Relaxed surfaces of Sn3S2O24Se4 (P-1)

Miller indices refer to the conventional cell with roughly a = 8.6 Å, b = 8.6 Å, c = 7.6 Å, alpha = 79.1°, beta = 79.1°, gamma = 120.0°. A slab's termination, or an adsorbate's site, needn't be the most stable one. Unless it was free, the lattice is the bulk crystal's, which may come from another functional.

A (001) slab (48 O, 4 S, 8 Se and 6 Sn atoms), relaxed in r2SCAN+rVV10:
66
Lattice="8.5293 0 0 -4.2598 7.3913 0 0 0 28.2323" pbc="T T F"
O 4.225 2.486 7.139
O 0.071 4.938 7.112
O 4.223 7.315 7.444
Se 4.244 2.455 8.714
Se 0.021 4.93 8.687
S 4.261 7.354 8.852
O 5.566 1.635 9.343
O -1.395 4.258 9.287
O 0.083 1.374 9.385
O 2.896 1.715 9.385
O 1.275 4.049 9.374
O 4.301 3.985 9.407
O 0.122 6.464 9.356
O -3.091 6.603 9.428
O 3.028 6.741 9.482
Sn 5.709 0.028 10.596
Sn 1.389 2.411 10.584
Sn 5.689 4.91 10.575
O -0.19 3.098 11.694
O 5.93 3.223 11.733
O -1.442 5.836 11.735
O 4.189 0.726 11.781
O 1.522 0.778 11.801
O 7.027 1.069 11.776
O 2.752 3.369 11.783
O 4.238 5.587 11.846
O 1.566 5.753 11.768
S -1.422 2.477 12.313
Se -1.415 7.36 12.434
Se 2.838 4.901 12.451
O -1.394 2.514 13.724
O 2.806 4.91 14.028
O -1.425 7.307 14.01
O 5.684 0.044 14.222
O 1.452 2.441 14.204
O 5.652 4.837 14.508
Se 1.421 2.45 15.781
Se 1.414 7.382 15.799
S 5.681 4.874 15.919
O 0.02 1.764 16.386
O 1.507 3.982 16.449
O 2.736 6.573 16.431
O 5.701 1.515 16.497
O 2.693 1.598 16.464
O -1.672 4.128 16.499
O 4.448 4.253 16.538
O -2.768 6.282 16.457
O 0.07 6.625 16.451
Sn 2.87 4.94 17.648
Sn -1.45 7.323 17.637
Sn 7.098 2.441 17.657
O 1.23 0.61 18.75
O 7.35 0.748 18.804
O -0.043 3.366 18.826
O 1.362 5.636 18.847
O 4.175 5.977 18.847
O 4.136 0.886 18.876
O 5.653 3.093 18.945
O 2.984 3.302 18.859
O -1.308 5.716 18.889
S 4.267 7.388 19.38
Se 4.237 2.42 19.545
Se 0.015 4.896 19.518
O 0.035 0.036 20.789
O 4.187 2.413 21.12
O 0.034 4.865 21.093

A (001) slab (72 O, 6 S, 12 Se and 9 Sn atoms), relaxed in r2SCAN+rVV10 with the first 39 atoms held:
99
Lattice="8.5293 0 0 -4.2598 7.3913 0 0 0 35.2949" pbc="T T F"
O -1.388 2.506 13.728
O 2.805 4.907 14.03
O -1.426 7.319 14.012
O 5.684 0.031 14.22
O 1.453 2.444 14.203
O 5.647 4.845 14.504
Se 1.424 2.45 15.78
Se 1.412 7.379 15.797
S 5.679 4.876 15.915
O 0.026 1.758 16.385
O 1.508 3.982 16.449
O 2.733 6.573 16.438
O 5.706 1.516 16.484
O 2.695 1.595 16.461
O -1.674 4.124 16.486
O 4.444 4.259 16.535
O -2.766 6.283 16.456
O 0.066 6.627 16.451
Sn 7.102 2.437 17.647
Sn -1.453 7.325 17.64
Sn 2.868 4.94 17.654
O 1.23 0.615 18.76
O 7.349 0.75 18.809
O 4.167 0.891 18.846
O 2.98 3.279 18.834
O -0.031 3.358 18.811
O 1.349 5.638 18.844
O 4.181 5.982 18.839
O 5.649 3.116 18.91
O -1.318 5.692 18.857
S 4.265 7.389 19.38
Se 4.25 2.424 19.515
Se 0.003 4.886 19.498
O 0.028 0.029 20.79
O 4.221 2.43 21.092
O -0.009 4.842 21.075
O 2.84 4.946 21.282
O -1.39 7.358 21.265
O 7.063 2.368 21.567
O 4.228 2.49 7.142
O 0.067 4.938 7.114
O 4.228 7.311 7.445
Se 4.246 2.456 8.717
Se 0.02 4.931 8.689
S 4.263 7.352 8.854
O 5.568 1.635 9.345
O -1.394 4.257 9.293
O 0.085 1.373 9.386
O 2.897 1.715 9.385
O 1.275 4.05 9.374
O 4.303 3.985 9.413
O 0.122 6.464 9.359
O -3.09 6.601 9.432
O 3.029 6.74 9.482
Sn 5.71 0.028 10.596
Sn 1.39 2.411 10.583
Sn 5.691 4.91 10.582
O -0.188 3.096 11.697
O 5.933 3.222 11.741
O -1.441 5.836 11.743
O 4.19 0.726 11.781
O 1.523 0.777 11.8
O 7.029 1.068 11.776
O 2.752 3.368 11.784
O 4.238 5.587 11.849
O 1.566 5.751 11.768
S -1.419 2.474 12.317
Se -1.414 7.363 12.435
Se 2.837 4.9 12.452
Se -1.422 7.365 22.842
Se 2.829 4.902 22.859
S 7.094 2.399 22.978
O -2.823 6.678 23.446
O 2.922 1.506 23.511
O -1.354 3.806 23.519
O 1.484 4.147 23.514
O 4.151 4.096 23.495
O -0.151 6.514 23.527
O -0.259 1.652 23.554
O 5.862 1.777 23.598
O 2.856 6.429 23.552
Sn 4.285 2.463 24.711
Sn -0.036 4.846 24.699
Sn 4.253 7.355 24.713
O -1.615 5.525 25.813
O 4.4 0.824 25.921
O 1.371 0.889 25.882
O 0.106 3.239 25.949
O 2.777 3.158 25.91
O 5.59 3.501 25.909
O 4.504 5.664 25.863
O 1.293 5.801 25.936
O 7.068 0.616 26.001
S 5.681 4.913 26.441
Se 1.429 2.417 26.578
Se 1.394 7.334 26.605
O -2.813 4.954 27.85
O 1.446 2.383 28.153
O 1.348 7.327 28.18
